Relaxed point defects in Y3CaGaZnSe8 (Pmn21)

Each is one defect in a periodic cell, named by the atoms that it adds and removes. Nearby atoms may have rearranged, and its site needn't be the most stable one. Unless it was free, the lattice is the bulk crystal's, which may come from another functional.

Ca in place of one Y atom (Ca9Ga8Se64Y23Zn8, charge -1), relaxed in r2SCAN+rVV10:
112
Lattice="8.2446 0 13.1627 -8.2446 0 13.1627 8.2446 -14.1826 0" pbc="T T T"
Ga 0 -2.334 2.64
Y 6.227 -10.582 3.247
Zn 4.115 -4.835 3.941
Se 8.245 -9.401 4.814
Se 6.022 -12.912 4.923
Se 10.466 -12.911 4.923
Se 4.105 -2.56 4.92
Se 4.114 -9.592 4.966
Se 2.145 -5.965 4.978
Se 6.029 -5.969 4.993
Se -0.001 -2.338 5.016
Ga 4.123 -11.851 5.928
Ca 8.244 -13.955 6.521
Y 2.09 -3.576 6.544
Y 6.145 -3.598 6.515
Y 4.132 -7.253 6.629
Zn 8.245 -9.386 7.202
Se 4.115 -4.828 8.101
Se 8.244 -11.641 8.232
Se -1.909 -1.274 8.214
Se 1.908 -1.273 8.214
Se 4.123 -11.845 8.307
Se 1.95 -8.21 8.263
Se 6.299 -8.223 8.255
Se 0 -4.584 8.26
Ga 0 -2.322 9.226
Y 2.032 -10.603 9.827
Y 6.216 -10.604 9.828
Y 10.273 -10.604 9.828
Ca -4.125 -0.221 9.825
Ca 4.125 -0.221 9.825
Y 0.001 -6.918 9.932
Y 8.246 -6.916 9.915
Zn 4.118 -4.826 10.508
Se 0 -9.354 11.378
Se 8.245 -9.343 11.388
Se 2.211 -12.9 11.505
Se 6.033 -12.901 11.505
Se 10.457 -12.901 11.505
Se 14.279 -12.9 11.505
Se 4.128 -9.595 11.534
Se 12.361 -9.595 11.534
Se -2.164 -5.96 11.546
Se 2.165 -5.96 11.546
Se 6.073 -5.973 11.542
Se 10.417 -5.974 11.542
Se -4.125 -2.565 11.501
Se 4.122 -2.565 11.501
Se -0.001 -2.328 11.598
Se 8.243 -2.34 11.593
Ga 4.122 -11.849 12.517
Ga 12.367 -11.849 12.516
Ca 0 -13.962 13.12
Ca 8.244 -13.957 13.115
Y -2.085 -3.572 13.135
Y 2.084 -3.573 13.136
Y 6.147 -3.585 13.116
Y 4.098 -7.274 13.227
Y 12.393 -7.274 13.228
Zn 0.001 -9.35 13.805
Zn 8.245 -9.351 13.799
Se -4.126 -4.833 14.686
Se 4.126 -4.833 14.686
Se -0.001 -11.627 14.791
Se 8.244 -11.612 14.789
Se -1.988 -8.262 14.795
Se 1.989 -8.263 14.795
Se 6.29 -8.213 14.836
Se 10.199 -8.213 14.837
Se 0 -4.553 14.804
Se 8.244 -4.594 14.831
Se -6.333 -1.287 14.796
Se -1.914 -1.259 14.791
Se 1.913 -1.26 14.792
Se 6.333 -1.287 14.797
Se 4.127 -11.857 14.89
Se 12.36 -11.857 14.89
Ga -0.001 -2.328 15.785
Y 2.017 -10.582 16.409
Y 6.209 -10.604 16.409
Y 10.279 -10.605 16.409
Ca -4.121 -0.219 16.41
Ca 4.12 -0.219 16.41
Ca 0.001 -6.903 16.501
Y 8.245 -6.923 16.508
Zn 4.129 -4.834 17.104
Se 8.245 -9.353 17.969
Se 6.038 -12.899 18.089
Se 10.45 -12.899 18.09
Se 4.131 -9.592 18.129
Se 6.098 -5.965 18.14
Se 4.137 -2.559 18.083
Se 2.215 -5.968 18.156
Se -0.001 -2.344 18.169
Ga 4.121 -11.851 19.091
Ca 8.244 -13.975 19.695
Y 2.098 -3.598 19.678
Y 6.153 -3.575 19.706
Y 4.114 -7.253 19.791
Zn 8.245 -9.352 20.382
Se 4.129 -4.828 21.264
Se 8.244 -11.618 21.369
Se 1.947 -8.223 21.418
Se 6.295 -8.21 21.426
Se 0 -4.592 21.406
Se -1.916 -1.288 21.374
Se 1.914 -1.287 21.374
Se 4.12 -11.845 21.47
Ga -0.001 -2.333 22.376
Y 6.212 -10.602 22.99
Zn 4.128 -4.826 23.671
Y 2.097 -3.586 26.279

Zn in place of one Ga atom (Ca8Ga7Se64Y24Zn9, charge -1), relaxed in r2SCAN+rVV10:
112
Lattice="8.2446 0 13.1627 -8.2446 0 13.1627 8.2446 -14.1826 0" pbc="T T T"
Ga 0.001 -2.332 2.66
Y 6.221 -10.601 3.276
Zn 4.123 -4.836 3.949
Se 8.246 -9.327 4.816
Se 6.031 -12.907 4.939
Se 10.459 -12.907 4.939
Se 4.113 -2.571 4.934
Se 4.122 -9.592 4.983
Se 2.163 -5.977 4.99
Se 6.069 -5.982 4.988
Se 0 -2.346 5.038
Ga 4.123 -11.855 5.949
Ca 8.245 -13.966 6.549
Y 2.097 -3.582 6.563
Y 4.122 -7.26 6.658
Zn 8.245 -9.346 7.226
Se 4.137 -4.831 8.106
Se 8.245 -11.61 8.216
Se -1.91 -1.282 8.236
Se 1.911 -1.282 8.235
Se 4.127 -11.846 8.328
Se 1.949 -8.207 8.281
Se 6.293 -8.21 8.275
Se 0.001 -4.595 8.273
Ga 0.001 -2.334 9.248
Y 2.024 -10.608 9.837
Y 6.22 -10.604 9.848
Y 10.27 -10.604 9.848
Y 8.246 -6.915 9.947
Ca -4.108 -0.225 9.868
Ca 4.109 -0.224 9.869
Y 0.002 -6.904 9.969
Zn 4.116 -4.833 10.518
Se 0.001 -9.351 11.405
Se 8.246 -9.344 11.406
Se 2.213 -12.896 11.529
Se 6.051 -12.888 11.529
Se 10.439 -12.888 11.53
Se 14.278 -12.896 11.528
Se -4.106 -2.586 11.517
Se 4.107 -2.586 11.516
Se 4.12 -9.592 11.551
Se 12.371 -9.592 11.551
Se -2.168 -5.953 11.571
Se 2.17 -5.953 11.572
Se 6.079 -5.972 11.565
Se 10.412 -5.973 11.566
Se 0 -2.345 11.617
Se 8.245 -2.34 11.619
Ga 4.132 -11.852 12.53
Ga 12.358 -11.852 12.53
Ca 0.001 -13.965 13.139
Y -6.141 -3.574 13.133
Y 6.142 -3.573 13.133
Ca 8.245 -14.002 13.182
Y 4.111 -7.257 13.22
Y 12.382 -7.257 13.22
Y -2.07 -3.541 13.212
Y 2.072 -3.541 13.212
Zn 0 -9.349 13.817
Zn 8.245 -9.341 13.817
Se -4.132 -4.845 14.702
Se 4.136 -4.845 14.702
Se 0 -11.614 14.811
Se 8.245 -11.603 14.799
Se 10.203 -8.205 14.85
Se 0.001 -4.639 14.808
Se 8.246 -4.59 14.845
Se -6.334 -1.283 14.818
Se 6.335 -1.283 14.818
Se -1.962 -1.249 14.773
Se 1.964 -1.249 14.773
Se 4.117 -11.824 14.906
Se 12.372 -11.824 14.906
Se -1.957 -8.221 14.854
Se 1.959 -8.222 14.853
Se 6.287 -8.204 14.851
Zn 0.001 -2.306 15.789
Y 2.024 -10.602 16.438
Y 6.217 -10.599 16.425
Y 10.272 -10.599 16.425
Ca -4.095 -0.224 16.402
Ca 4.096 -0.224 16.402
Y 0.002 -6.877 16.491
Y 8.246 -6.917 16.514
Zn 4.123 -4.836 17.112
Se 8.246 -9.341 17.986
Se 6.04 -12.89 18.109
Se 10.45 -12.89 18.109
Se 4.124 -9.593 18.146
Se 4.132 -2.571 18.097
Se 2.177 -5.983 18.152
Se 6.084 -5.976 18.152
Se 0 -2.36 18.197
Ga 4.123 -11.855 19.112
Ca 8.245 -14.014 19.708
Y -2.06 -3.556 19.696
Y 2.061 -3.557 19.696
Y 6.148 -3.582 19.726
Y 4.126 -7.26 19.821
Zn 8.245 -9.35 20.398
Se 4.11 -4.831 21.269
Se 8.245 -11.623 21.373
Se 1.954 -8.211 21.437
Se 6.298 -8.206 21.445
Se 0.001 -4.597 21.449
Se -1.926 -1.28 21.424
Se 1.927 -1.28 21.423
Se 4.118 -11.846 21.491
Ga 0.001 -2.329 22.403
Y 6.222 -10.607 23
Zn 4.131 -4.833 23.681
